Relaxed structures: Ia-3 Sc2O3(110) on Ia-3 In2O3(110)

1 cell of Sc2O3(110) on 1 of In2O3(110), with [1-1-1] along [1-1-1]; the film is strained by +3.1% and +3.1% in the plane and −2.1% along its normal. The learned potential PET-MAD placed the film on the substrate, for up to three pairs of terminations. DFT then relaxed up to 6 Å on each side of the interface, with the rest of the substrate held and the rest of the film rigid, and the same atoms of each slab alone.

The interface (48 In, 144 O and 48 Sc atoms), relaxed in r2SCAN+rVV10:
240
Lattice="8.7904 0 0 -2.9301 8.2877 0 0 0 53.76" pbc="T T F"
O 5.238 4.043 6.619
O 7.971 2.082 6.677
O 3.271 1.745 6.849
O 2.665 6.654 6.848
In 1.256 2.319 6.917
In -1.455 4.167 7.039
In 1.458 8.286 7.031
O 0.714 4.318 7.131
In 4.649 6.015 7.208
O -2.014 6.248 7.151
In 4.574 2.972 8.36
O 0.418 7.234 8.545
O 5.415 0.959 8.604
O 0.979 1.196 8.641
In 1.666 5.467 8.621
In 7.533 1.316 8.694
O 3.728 4.884 8.85
O 4.901 7.501 8.844
O 6.699 3.355 8.926
In -1.678 7.342 8.941
O 0.862 4.142 10.14
O 3.621 2.295 10.2
In 4.191 0.141 10.277
O 6.532 5.861 10.444
In 1.471 2.06 10.538
In 4.378 6.213 10.504
O 2.234 6.554 10.539
O 8.112 1.843 10.772
In -1.255 3.996 10.753
O -0.832 8.263 10.825
In 1.661 5.041 12.045
O 5.007 0.755 12.126
O 5.007 7.531 12.122
O 3.887 4.938 12.186
In 4.199 2.83 12.286
In -1.662 6.974 12.286
O 1.973 2.9 12.446
O 6.29 3.239 12.386
O -0.429 5.159 12.449
In 7.129 1.175 12.526
O 1.973 6.181 13.821
In 4.199 6.355 13.84
O -0.69 8.175 13.757
O -0.429 2.224 14.016
In 4.395 0 14.08
In -1.465 4.144 14.08
O 6.29 6.064 14.144
In 1.661 1.933 14.321
O 3.887 2.107 14.34
O 6.55 0.113 14.403
In -1.269 7.113 15.634
O 6.29 3.129 15.711
O 3.887 5.387 15.715
O -0.429 5.049 15.775
In 7.522 1.314 15.874
In 1.661 5.458 15.874
O 0.853 0.757 16.038
O 1.973 3.35 15.974
O 0.853 7.533 16.034
In 4.199 3.247 16.115
O 3.783 8.286 17.346
In 7.129 4.283 17.428
O -2.24 6.439 17.409
O 3.62 1.735 17.605
In 1.465 2.072 17.669
O -0.69 2.408 17.733
In 4.395 6.216 17.669
O 2.24 5.992 17.928
In 1.661 8.149 17.91
O 5.007 4.146 17.992
In 7.522 0.897 19.223
O 2.077 3.387 19.3
O -0.853 4.899 19.303
O 0.957 0.794 19.363
In 4.199 2.83 19.463
In -1.662 6.974 19.463
O 5.431 1.015 19.627
O 4.903 7.044 19.623
O 0.429 7.383 19.563
In 1.269 5.319 19.704
O 5.17 4.031 20.934
O 7.833 2.037 20.998
In 1.269 2.211 21.017
O 2.501 6.368 21.194
In 4.395 0 21.258
O 3.36 1.92 21.321
In -1.465 4.144 21.258
In 4.592 6.077 21.498
O -1.973 6.25 21.517
O 0.69 4.257 21.581
In 4.595 2.969 22.804
O 5.432 0.907 22.944
O 0.952 1.247 22.885
O 0.428 7.275 22.879
In 7.522 1.314 23.044
In 1.664 5.46 23.045
O 4.904 7.495 23.146
O 6.714 3.387 23.202
O 3.789 4.901 23.21
In -1.665 7.395 23.283
O 0.856 4.141 24.512
In 4.195 0.138 24.59
O 3.618 2.296 24.573
In 1.467 2.076 24.834
O 6.548 5.871 24.77
In 4.393 6.214 24.838
O 2.24 6.546 24.89
O 2.068 0.002 25.142
O 8.1 1.858 25.09
In -1.265 4.003 25.073
In 1.66 5.034 26.383
O 4.987 0.74 26.461
O 5.001 7.529 26.461
In 4.197 2.833 26.62
O 3.884 4.962 26.568
In -1.67 6.967 26.606
O 6.281 3.249 26.728
In 7.112 1.18 26.841
O 1.978 2.889 26.791
O -0.429 5.141 26.799
O -0.663 8.188 28.046
O 1.983 6.237 28.124
Sc 4.181 6.388 28.131
O -0.393 2.263 28.309
Sc 7.326 4.14 28.367
Sc 1.45 8.284 28.369
O 6.274 6.058 28.455
Sc 1.669 1.895 28.598
O 6.537 0.1 28.686
O 3.873 2.042 28.653
Sc -1.25 7.094 29.825
O 6.279 3.125 29.878
O 3.858 5.351 29.877
O -0.43 5.045 29.98
Sc 7.547 1.353 30.05
O 1.965 3.355 30.121
Sc 1.658 5.454 30.053
O 0.853 0.74 30.22
O 0.817 7.495 30.226
Sc 4.172 3.267 30.281
O 3.799 8.276 31.435
Sc 7.083 4.284 31.51
O 6.514 6.413 31.495
O 3.623 1.737 31.673
Sc 1.467 2.073 31.746
Sc 4.393 6.217 31.746
O -0.699 2.406 31.816
O 2.278 6.019 31.99
Sc 1.702 8.148 31.982
O 4.994 4.159 32.053
Sc 7.544 0.879 33.199
O 2.084 3.4 33.265
O -0.837 4.93 33.264
O 0.956 0.797 33.364
Sc 4.175 2.797 33.434
Sc -1.663 6.973 33.435
O 0.434 7.381 33.505
O 5.441 1.024 33.602
O 4.928 7.071 33.603
Sc 1.244 5.335 33.668
O 5.183 4.024 34.828
O 7.848 2.073 34.89
Sc 1.254 2.248 34.9
Sc 4.399 0.001 35.138
Sc -1.463 4.146 35.136
O 2.502 6.365 35.062
O 3.36 1.926 35.213
O 0.679 4.266 35.447
Sc 4.608 6.04 35.374
O -1.984 6.218 35.384
Sc 4.62 2.957 36.605
O 0.934 1.22 36.671
O 0.421 7.264 36.672
O 5.43 0.907 36.77
Sc 7.526 1.318 36.841
Sc 1.684 5.493 36.84
O 4.909 7.492 36.91
O 6.7 3.358 37.01
O 3.779 4.891 37.008
Sc -1.685 7.411 37.074
O 0.867 4.134 38.234
Sc 4.16 0.143 38.306
O 3.595 2.271 38.296
Sc 1.467 2.071 38.543
O 6.555 5.881 38.468
Sc 4.394 6.216 38.544
O 2.236 6.552 38.62
O -0.662 1.873 38.79
Sc -1.225 4.002 38.781
O 2.065 0.011 38.853
Sc 1.684 5.023 40.012
O 5.024 0.786 40.077
O 5.014 7.544 40.077
Sc 4.197 2.829 40.248
O 3.886 4.941 40.176
Sc -1.685 6.941 40.246
O 6.295 3.237 40.317
O 1.998 2.927 40.416
O -0.419 5.167 40.415
Sc 7.104 1.191 40.48
O -0.677 8.167 41.64
O 1.987 6.217 41.702
Sc 4.184 6.392 41.713
Sc 4.397 0.003 41.949
O -0.428 2.221 41.875
Sc -1.462 4.145 41.951
O 6.29 6.069 42.026
Sc 1.678 1.896 42.186
O 3.876 2.074 42.196
O 6.54 0.122 42.259
Sc -1.232 7.112 43.388
O 6.258 3.122 43.465
O 3.873 5.313 43.456
Sc 7.568 1.338 43.62
O -0.414 5.029 43.573
Sc 1.659 5.447 43.592
O 1.966 3.353 43.697
O 0.842 0.747 43.788
Sc 4.141 3.276 43.817
O 0.84 7.51 43.819
O 6.476 6.352 44.995
O 3.819 8.204 45.018
Sc 7.082 4.229 45.105
O 3.562 1.713 45.254
O -0.722 2.386 45.401
Sc 4.385 6.172 45.39
Sc 1.38 2.073 45.454
O 2.256 5.98 45.538
O 4.98 4.1 45.717
Sc 1.654 8.126 45.671
Sc 7.518 0.701 46.697
O 0.86 0.665 46.763
Sc 4.132 2.716 46.842
O -0.855 4.932 46.812
Sc -1.711 6.984 46.815
O 2.158 3.456 46.932
Sc 1.058 5.259 46.968
O 0.419 7.236 46.993
O 5.525 1.246 47.088
O 4.991 6.996 47.151

The strained slab of Ia-3 Sc2O3(110) alone (72 O and 48 Sc atoms), relaxed in r2SCAN+rVV10:
120
Lattice="8.7904 0 0 -2.9301 8.2877 0 0 0 33.6" pbc="T T F"
O 2.105 6.242 7.344
O -0.605 8.194 7.265
O -0.218 2.531 7.528
Sc 4.12 6.493 7.539
O 6.19 5.912 7.553
Sc -1.449 4.132 7.703
Sc 1.388 8.245 7.687
O 6.591 0.086 7.833
Sc 1.712 1.789 7.848
O 3.839 1.969 7.874
Sc -1.328 7.063 8.823
O 6.293 3.119 9.016
Sc 7.57 1.364 9.101
O -0.453 5.063 9.122
O 3.855 5.348 9.121
Sc 1.683 5.439 9.203
O 1.993 3.346 9.338
O 0.84 0.727 9.352
Sc 4.136 3.203 9.431
O 0.807 7.451 9.427
O 3.813 8.277 10.595
Sc 7.059 4.288 10.725
O 6.508 6.407 10.655
O 3.617 1.716 10.864
Sc 1.45 2.083 10.933
O -0.695 2.409 10.97
Sc 4.4 6.22 10.957
O 5.023 4.126 11.228
O 2.283 6.018 11.183
Sc 1.712 8.139 11.165
Sc 7.547 0.881 12.371
O 2.087 3.402 12.437
O -0.833 4.932 12.437
O 0.959 0.799 12.536
Sc 4.179 2.799 12.606
Sc -1.66 6.975 12.607
O 0.438 7.383 12.677
O 5.445 1.026 12.775
Sc 1.247 5.338 12.84
O 4.932 7.073 12.775
O 5.186 4.026 14
O 7.851 2.075 14.062
Sc 1.257 2.251 14.072
O 2.505 6.367 14.234
Sc 4.402 0.004 14.31
Sc -1.46 4.149 14.309
O 3.364 1.928 14.386
Sc 4.611 6.042 14.546
O 0.683 4.269 14.619
O -1.981 6.22 14.556
O 0.937 1.222 15.843
Sc 4.624 2.959 15.777
O 0.425 7.266 15.844
O 5.433 0.909 15.942
Sc 7.529 1.32 16.013
Sc 1.688 5.495 16.012
O 4.913 7.494 16.082
O 6.703 3.361 16.182
O 3.782 4.893 16.18
Sc -1.682 7.413 16.246
O 0.871 4.136 17.406
Sc 4.163 0.145 17.478
O 3.598 2.274 17.468
O 6.559 5.883 17.64
Sc 1.471 2.073 17.715
Sc 4.398 6.218 17.716
O 2.24 6.555 17.792
O 2.069 0.014 18.025
O -0.658 1.876 17.962
Sc -1.222 4.005 17.953
O 5.027 0.788 19.249
Sc 1.687 5.025 19.184
O 5.017 7.546 19.249
O 3.889 4.943 19.348
Sc 4.201 2.831 19.42
Sc -1.682 6.943 19.418
O 6.298 3.239 19.489
O 2.002 2.929 19.588
O -0.416 5.17 19.587
Sc 7.107 1.194 19.652
O -0.674 8.17 20.812
O 1.991 6.219 20.874
Sc 4.188 6.394 20.885
O -0.425 2.223 21.047
Sc 4.401 0.005 21.121
Sc -1.458 4.147 21.123
O 6.294 6.072 21.198
O 6.543 0.125 21.431
Sc 1.681 1.898 21.358
O 3.879 2.076 21.368
O 6.261 3.124 22.637
O 3.877 5.315 22.628
Sc -1.228 7.114 22.561
O -0.411 5.031 22.745
Sc 7.571 1.34 22.792
Sc 1.662 5.449 22.764
O 1.97 3.355 22.869
O 0.845 0.749 22.96
Sc 4.144 3.278 22.989
O 0.844 7.512 22.991
O 6.479 6.354 24.167
O 3.823 8.207 24.19
Sc 7.085 4.231 24.277
O 3.566 1.716 24.426
Sc 1.383 2.075 24.626
O -0.719 2.389 24.573
Sc 4.389 6.174 24.562
O 2.259 5.982 24.71
Sc 1.657 8.129 24.843
O 4.983 4.102 24.889
O 0.863 0.667 25.935
Sc 7.521 0.703 25.869
Sc 4.135 2.718 26.014
O -0.851 4.934 25.984
Sc -1.708 6.986 25.987
O 2.161 3.458 26.104
Sc 1.062 5.261 26.14
O 0.423 7.239 26.165
O 5.528 1.248 26.26
O 4.994 6.999 26.323

The strained slab of Ia-3 Sc2O3(110) alone (72 O and 48 Sc atoms), relaxed in r2SCAN+rVV10:
120
Lattice="8.7904 0 0 -2.9301 8.2877 0 0 0 33.6" pbc="T T F"
O 6.183 2.887 7.34
O 3.791 5.429 7.273
O -0.426 5.188 7.432
O 0.763 0.673 7.502
Sc -1.068 7.159 7.457
Sc 7.58 1.419 7.589
Sc 1.708 5.444 7.602
O 0.846 7.486 7.615
Sc 4.193 3.428 7.734
O 2.067 3.475 7.674
O 6.734 0.032 8.71
Sc 7.126 4.296 8.759
O -2.264 6.435 8.887
O 3.644 1.748 9.026
Sc 1.542 2.059 8.974
Sc 4.395 6.25 9.041
O -0.642 2.42 9.177
Sc 1.705 8.194 9.322
O 4.96 4.22 9.409
O 2.31 6.066 9.431
Sc 7.573 0.861 10.605
O 2.081 3.387 10.636
O -0.846 4.909 10.608
O 0.959 0.781 10.727
Sc 4.147 2.8 10.805
Sc -1.664 6.978 10.827
O 0.41 7.396 10.851
O 5.457 1.015 10.962
Sc 1.228 5.312 11.035
O 4.908 7.106 10.969
O 7.84 2.063 12.23
Sc 1.247 2.239 12.24
O 5.176 4.014 12.168
O 2.495 6.355 12.402
Sc 7.32 4.137 12.477
Sc 1.461 8.28 12.478
O 3.353 1.916 12.554
Sc 4.601 6.03 12.714
O -1.992 6.208 12.724
O 0.672 4.257 12.787
Sc 4.613 2.947 13.945
O 0.927 1.21 14.011
O 0.414 7.254 14.012
O 5.423 0.898 14.11
Sc 7.519 1.309 14.181
Sc 1.677 5.484 14.18
O 6.693 3.349 14.35
O 3.772 4.881 14.348
O 4.902 7.483 14.25
Sc -1.693 7.401 14.414
Sc 4.152 0.133 15.646
O 3.587 2.262 15.636
O 0.86 4.124 15.574
O 6.548 5.871 15.809
Sc 1.46 2.062 15.883
Sc 4.387 6.206 15.884
O 2.229 6.543 15.96
O 8.121 1.864 16.13
Sc -1.233 3.993 16.121
O 2.058 0.002 16.193
O 5.016 0.776 17.417
Sc 1.676 5.013 17.352
O 5.007 7.534 17.417
O 3.878 4.931 17.516
Sc 4.19 2.819 17.588
Sc -1.692 6.931 17.587
O 6.287 3.227 17.657
Sc 7.097 1.182 17.82
O 1.991 2.917 17.756
O -0.426 5.158 17.755
O 1.98 6.207 19.042
O -0.685 8.158 18.98
Sc 4.177 6.383 19.053
O -0.435 2.212 19.215
Sc 7.321 4.136 19.291
Sc 1.46 8.281 19.289
O 6.283 6.06 19.366
Sc 1.67 1.887 19.526
O 3.869 2.064 19.537
O 6.532 0.113 19.599
O 6.274 3.11 20.824
O 3.857 5.354 20.823
Sc -1.247 7.091 20.757
O -0.438 5.041 20.922
Sc 7.537 1.34 20.993
Sc 1.658 5.452 20.993
O 1.972 3.339 21.063
O 0.842 0.738 21.161
Sc 4.168 3.257 21.227
O 0.832 7.493 21.162
O 6.695 0.016 22.369
Sc 7.072 4.287 22.43
O 6.506 6.407 22.415
O 3.628 1.73 22.625
Sc 4.387 6.21 22.64
Sc 1.477 2.055 22.662
O -0.691 2.421 22.736
O 2.282 6.023 22.943
Sc 1.735 8.145 22.864
O 4.975 4.15 23.005
Sc 7.584 0.944 24.168
O 2.092 3.411 24.243
O -0.8 4.974 24.163
O 0.938 0.795 24.258
Sc -1.681 6.989 24.39
Sc 4.149 2.784 24.5
O 4.929 7.086 24.477
O 0.456 7.365 24.478
O 5.43 1.025 24.581
Sc 1.332 5.364 24.775
O 7.883 2.16 25.737
Sc 1.221 2.35 25.752
O 5.131 4.049 25.776
Sc 4.381 0.014 25.894
Sc -1.39 4.179 25.895
O 3.156 1.618 26.077
Sc 4.667 5.934 26.054
O 2.602 6.513 26.054
O -2.103 6.187 26.24
O 0.609 4.226 26.324

The interface (48 In, 144 O and 48 Sc atoms), relaxed in r2SCAN+rVV10:
240
Lattice="8.7904 0 0 -2.9301 8.2877 0 0 0 53.76" pbc="T T F"
O 0.902 1.306 6.699
O 0.32 7.02 6.691
O 5.418 1.057 6.799
In 4.798 3.086 6.915
O 6.845 3.385 6.945
O 3.664 4.838 6.869
In 7.545 1.299 6.999
In 1.691 5.518 6.965
O 5 7.516 6.989
In -1.684 7.495 7.137
In 4.213 0.156 8.316
O 0.865 4.147 8.28
O 3.604 2.319 8.436
In 1.469 2.082 8.614
O 6.551 5.867 8.568
In 4.423 6.233 8.556
O 2.29 6.598 8.711
In -1.246 4.022 8.863
O 2.134 0.012 8.966
O -0.659 1.901 8.997
In 1.678 5.042 10.2
O 5.002 0.757 10.256
O 3.889 4.952 10.275
O 5.015 7.529 10.26
In -1.663 6.976 10.426
In 4.196 2.835 10.463
O 6.278 3.258 10.528
O 1.969 2.919 10.59
O -0.416 5.165 10.577
In 7.112 1.171 10.687
O -0.69 8.175 11.89
O 1.973 6.181 11.954
In 4.199 6.355 11.972
O -0.429 2.224 12.149
In 4.395 0 12.213
In -1.465 4.144 12.213
O 6.29 6.064 12.277
O 6.55 0.113 12.536
In 1.661 1.933 12.454
O 3.887 2.107 12.473
O 6.29 3.129 13.844
O 3.887 5.387 13.848
In -1.269 7.113 13.767
O -0.429 5.049 13.908
In 7.522 1.314 14.007
In 1.661 5.458 14.007
O 1.973 3.35 14.107
O 0.853 0.757 14.171
In 4.199 3.247 14.248
O 0.853 7.533 14.167
O -2.24 6.439 15.542
O 3.783 8.286 15.478
In 7.129 4.283 15.561
O 3.62 1.735 15.738
In 1.465 2.072 15.802
In 4.395 6.216 15.802
O -0.69 2.408 15.866
In 1.661 8.149 16.042
O 5.007 4.146 16.125
O 2.24 5.992 16.061
In 7.522 0.897 17.355
O 2.077 3.387 17.433
O -0.853 4.899 17.436
O 0.957 0.794 17.496
In 4.199 2.83 17.596
In -1.662 6.974 17.596
O 0.429 7.383 17.696
O 5.431 1.015 17.76
In 1.269 5.319 17.837
O 4.903 7.044 17.756
O 7.833 2.037 19.131
In 1.269 2.211 19.15
O 5.17 4.031 19.067
O 2.501 6.368 19.327
In 4.395 0 19.39
In -1.465 4.144 19.39
O 3.36 1.92 19.454
In 4.592 6.077 19.631
O -1.973 6.25 19.65
O 0.69 4.257 19.714
In 4.592 2.969 20.944
O 0.957 1.243 21.025
O 0.429 7.272 21.021
O 5.431 0.905 21.085
In 7.522 1.314 21.185
In 1.661 5.458 21.185
O 6.713 3.389 21.345
O 3.783 4.901 21.348
O 4.903 7.494 21.285
In -1.661 7.391 21.425
O 0.843 4.144 22.634
In 4.181 0.141 22.709
O 3.6 2.296 22.693
O 6.555 5.878 22.914
In 1.458 2.07 22.963
In 4.399 6.22 22.972
O 2.245 6.566 23.011
O 8.101 1.848 23.24
In -1.267 4.003 23.234
O -0.858 8.277 23.342
In 1.664 5.061 24.487
O 4.968 0.779 24.554
O 3.899 4.947 24.639
O 4.999 7.541 24.606
In 4.216 2.858 24.74
In -1.683 6.943 24.797
O 1.974 2.93 24.872
O 6.322 3.198 24.903
In 7.123 1.17 25.017
O -0.426 5.116 24.951
O 1.919 6.161 26.243
In 4.208 6.394 26.32
In 4.31 0 26.435
O -0.892 8.258 26.39
O 6.301 5.961 26.549
O -0.41 2.115 26.631
In 7.325 4.088 26.632
In 1.686 2.064 26.736
O 6.412 0.137 26.806
O 3.882 2.156 26.794
O 3.703 5.328 28.051
Sc -1.332 7.11 28.115
O 6.257 3.017 28.225
Sc 7.377 1.12 28.336
Sc 1.575 5.436 28.269
O 0.869 7.426 28.268
O -0.577 5.117 28.379
O 1.946 3.285 28.462
Sc 4.238 3.367 28.519
O 5.509 7.614 28.552
O 1.977 0.015 29.834
O -0.388 2.224 29.818
Sc 4.263 6.511 29.761
O 6.302 0.307 29.949
Sc 7.159 3.954 29.946
O 3.884 2.004 30.063
O 2.164 6.113 30.147
Sc 1.288 8.204 30.058
Sc 1.685 2.081 30.22
O 5.088 4.567 30.157
O -0.835 5.353 31.295
Sc 7.591 1.053 31.451
O 5.232 7.203 31.456
O 2.261 3.606 31.598
O 6.603 2.934 31.744
Sc 4.431 3.28 31.675
Sc -1.45 7.422 31.673
Sc 1.264 5.474 31.902
O 0.664 7.592 31.948
O 0.887 1.194 31.994
Sc 7.137 4.459 33.13
O 6.727 0.408 33.195
O 3.807 1.938 33.195
O 4.935 4.54 33.294
Sc 1.715 2.541 33.364
O 2.526 6.245 33.435
Sc 4.623 6.652 33.366
O 0.449 4.314 33.533
O -1.968 6.554 33.534
Sc 4.647 0.003 33.598
O 0.708 1.314 34.758
Sc 4.637 3.089 34.831
O 6.833 3.265 34.82
O 0.458 7.26 34.993
Sc 7.354 1.191 35.067
O 2.53 3.412 35.144
Sc 1.492 5.336 35.069
O 4.945 7.407 35.314
Sc -1.648 7.585 35.304
O 5.211 1.071 35.377
Sc 1.27 2.381 36.535
O 4.957 4.118 36.601
O 2.539 6.362 36.602
O 0.461 4.431 36.7
Sc 7.155 4.02 36.771
O -1.949 6.133 36.841
Sc 1.276 8.132 36.771
O 2.111 0.447 36.939
O 7.981 1.979 36.94
Sc 4.646 6.215 37.005
O 5.023 1.204 38.164
O 2.296 3.066 38.226
Sc 1.731 5.195 38.237
O 5.195 7.745 38.399
Sc 4.423 3.267 38.474
Sc -1.434 7.41 38.475
O 0.724 7.073 38.551
Sc 7.116 1.335 38.711
O 6.552 3.464 38.72
O 3.825 5.326 38.784
Sc 4.207 0.315 39.943
O 0.867 4.552 40.008
O -2.054 6.081 40.008
O 2.005 0.397 40.107
O -0.404 2.101 40.248
Sc 1.693 2.509 40.178
Sc 4.646 6.684 40.177
O 6.309 0.17 40.346
O 3.892 2.411 40.346
Sc -1.214 4.146 40.411
O 3.638 5.458 41.571
Sc -1.224 7.233 41.643
O 0.973 7.409 41.633
O 6.319 3.116 41.805
Sc 7.352 1.192 41.881
Sc 1.493 5.335 41.88
O 5.46 7.556 41.956
O 2.015 3.264 42.127
Sc 4.213 3.442 42.117
O -0.649 5.215 42.19
Sc 4.192 6.513 43.319
O 2.017 0.025 43.386
O -0.368 2.216 43.396
O 6.305 0.308 43.504
Sc 1.302 8.179 43.523
O 3.924 1.985 43.628
Sc 7.113 4 43.551
Sc 1.75 2.062 43.748
O 5.049 4.591 43.719
O 2.12 6.116 43.75
O -0.859 5.421 44.948
O 5.275 7.274 44.925
Sc 7.599 1.109 45.035
O 2.328 3.624 45.185
O 6.613 2.951 45.332
Sc -1.425 7.454 45.32
Sc 4.511 3.265 45.385
O 0.705 7.646 45.468
O 0.91 1.238 45.648
Sc 1.306 5.499 45.601
Sc -1.627 4.637 46.628
O 6.745 0.406 46.742
O 5.031 4.672 46.693
Sc 4.672 6.641 46.746
Sc 1.758 2.622 46.773
Sc 4.832 0.079 46.898
O 3.732 1.882 46.862
O 2.541 6.389 46.923
O 0.365 4.092 47.019
O -2.031 6.629 47.081
